Relaxed structures: Im-3m Na(111) on P63/mcm Nb5N6(0001)

3 cells of Na(111) on 4 of Nb5N6(0001), with [1-21] along [11-20]; the film is strained by +1.5% and +1.5% in the plane and −0.7% along its normal. The learned potential PET-MAD placed the film on the substrate, for up to three pairs of terminations. DFT then relaxed up to 6 Å on each side of the interface, with the rest of the substrate held and the rest of the film rigid, and the same atoms of each slab alone.

The interface (N72Na30Nb60), relaxed in r2SCAN+rVV10:
162
Lattice="10.3995 0 0 -5.1997 9.0062 0 0 0 40.32" pbc="T T F"
Nb 2.602 1.495 7.36
Nb 7.801 1.495 7.36
Nb 0.002 5.999 7.36
Nb 5.202 5.999 7.36
N 1.756 2.943 8.25
N 6.956 2.943 8.25
N -0.843 7.446 8.25
N 4.356 7.446 8.25
N 1.774 0.042 8.257
N 6.974 0.042 8.257
N 4.275 1.511 8.254
N 9.475 1.511 8.254
N -0.826 4.545 8.257
N 4.374 4.545 8.257
N 1.676 6.014 8.254
N 6.875 6.014 8.254
Nb 0.817 1.484 9.605
Nb 6.017 1.484 9.605
Nb -1.718 3.052 9.606
Nb 3.482 3.052 9.606
Nb 0.909 4.462 9.605
Nb 6.108 4.462 9.605
Nb -1.783 5.987 9.605
Nb 3.417 5.987 9.605
Nb -4.318 7.555 9.606
Nb 0.882 7.555 9.606
Nb -1.691 8.965 9.605
Nb 3.509 8.965 9.605
N 1.768 0.008 10.921
N 6.968 0.008 10.921
N 4.308 1.524 10.918
N 9.508 1.524 10.918
N 1.727 2.965 10.919
N 6.927 2.965 10.919
N -0.832 4.511 10.921
N 4.368 4.511 10.921
N 1.708 6.027 10.918
N 6.908 6.027 10.918
N -0.872 7.468 10.919
N 4.327 7.468 10.919
Nb 2.603 1.497 12.197
Nb 7.803 1.497 12.197
Nb 0 2.998 12.192
Nb 5.2 2.998 12.192
Nb 0.004 6 12.197
Nb 5.203 6 12.197
Nb -2.6 7.502 12.192
Nb 2.6 7.502 12.192
N 3.43 0 13.467
N 8.63 0 13.467
N 0.885 1.532 13.467
N 6.084 1.532 13.467
N -1.715 2.971 13.467
N 3.485 2.971 13.467
N 0.83 4.503 13.467
N 6.03 4.503 13.467
N -1.715 6.035 13.467
N 3.485 6.035 13.467
N -4.315 7.474 13.467
N 0.885 7.474 13.467
Nb 1.687 0 14.798
Nb 6.886 0 14.798
Nb -0.843 1.461 14.798
Nb 4.356 1.461 14.798
Nb 1.756 3.042 14.798
Nb 6.956 3.042 14.798
Nb -0.913 4.503 14.798
Nb 4.287 4.503 14.798
Nb -3.443 5.964 14.798
Nb 1.756 5.964 14.798
Nb -0.843 7.545 14.798
Nb 4.356 7.545 14.798
N 3.43 0 16.128
N 8.63 0 16.128
N 0.885 1.532 16.128
N 6.084 1.532 16.128
N -1.715 2.971 16.128
N 3.485 2.971 16.128
N 0.83 4.503 16.128
N 6.03 4.503 16.128
N -1.715 6.035 16.128
N 3.485 6.035 16.128
N -4.315 7.474 16.128
N 0.885 7.474 16.128
Nb 2.598 1.5 17.406
Nb 7.788 1.499 17.405
Nb -0.003 3.001 17.371
Nb 5.197 2.998 17.381
Nb -0.016 6.006 17.407
Nb 5.196 6.007 17.404
Nb -2.6 7.501 17.387
Nb 2.597 7.504 17.373
N 9.502 1.527 18.644
N 1.701 6.033 18.646
N 1.774 0.007 18.662
N 6.962 0.014 18.655
N 4.305 1.526 18.665
N 1.731 2.967 18.651
N 6.925 2.965 18.665
N -0.836 4.52 18.654
N 4.371 4.51 18.653
N 6.906 6.032 18.666
N -0.874 7.469 18.675
N 4.333 7.471 18.652
Nb 0.823 1.477 19.964
Nb 6.018 1.482 19.987
Nb -1.723 3.055 19.967
Nb 3.476 3.055 19.979
Nb 0.91 4.472 19.96
Nb 6.107 4.474 19.981
Nb -1.781 5.988 19.993
Nb 3.425 5.979 19.962
Nb -4.323 7.557 19.987
Nb 0.875 7.558 19.976
Nb -1.689 8.973 19.989
Nb 3.51 8.973 19.959
N 1.762 0.025 21.348
N 6.96 0.007 21.343
N -0.871 1.517 21.312
N 1.725 2.977 21.313
N -0.832 4.509 21.341
N 4.364 4.53 21.329
N 1.726 6.015 21.313
N 4.332 7.473 21.313
N 4.291 1.514 21.362
N 6.948 2.959 21.351
N 6.878 6.022 21.367
N -0.846 7.463 21.377
Nb 7.85 1.479 22.242
Nb 2.565 1.527 22.257
Nb 0.05 5.971 22.253
Nb 5.153 6.02 22.273
Na 2.644 7.498 23.034
Na 0.043 2.99 23.144
Na 5.122 3.042 23.081
Na 7.791 4.494 23.054
Na -2.627 7.521 23.12
Na 0.017 8.988 23.231
Na 0.17 0.047 24.425
Na 2.472 4.629 24.654
Na 7.448 1.88 25.432
Na -0.789 5.673 25.677
Na 3.163 1.578 25.758
Na 5.784 5.399 25.967
Na 3.106 7.695 26.31
Na -0.048 2.399 27.301
Na -0.076 8.447 27.49
Na 6.802 2.365 28.424
Na 1.603 5.367 28.424
Na -3.597 8.369 28.424
Na 3.336 2.365 29.648
Na -1.863 5.367 29.648
Na 3.336 8.369 29.648
Na -0.127 2.366 30.971
Na 5.073 5.368 30.971
Na -0.127 8.37 30.971
Na 6.814 2.368 31.938
Na 1.614 5.37 31.938
Na -3.586 8.372 31.938
Na 3.35 2.374 33.068
Na -1.849 5.376 33.068
Na 3.35 8.378 33.068

The strained slab of Im-3m Na(111) alone (Na30), relaxed in r2SCAN+rVV10:
30
Lattice="10.3995 0 0 -5.1997 9.0062 0 0 0 24" pbc="T T F"
Na 3.357 2.408 6.808
Na -1.843 5.401 6.801
Na 3.368 8.386 6.795
Na -0.12 2.397 8.027
Na 5.092 5.398 8.041
Na -0.111 8.402 8.021
Na 6.818 2.389 8.91
Na 1.613 5.398 8.907
Na -3.577 8.407 8.908
Na 3.354 2.397 10.259
Na -1.851 5.396 10.256
Na 3.353 8.398 10.261
Na -0.115 2.393 11.535
Na 5.085 5.393 11.542
Na -0.114 8.393 11.536
Na 6.816 2.394 12.561
Na 1.617 5.396 12.561
Na -3.583 8.398 12.561
Na 3.35 2.394 13.785
Na -1.849 5.396 13.785
Na 3.351 8.398 13.785
Na -0.112 2.394 15.109
Na 5.087 5.396 15.109
Na -0.113 8.399 15.109
Na 6.828 2.396 16.075
Na 1.628 5.398 16.075
Na -3.572 8.4 16.075
Na 3.364 2.402 17.205
Na -1.835 5.404 17.205
Na 3.364 8.406 17.205
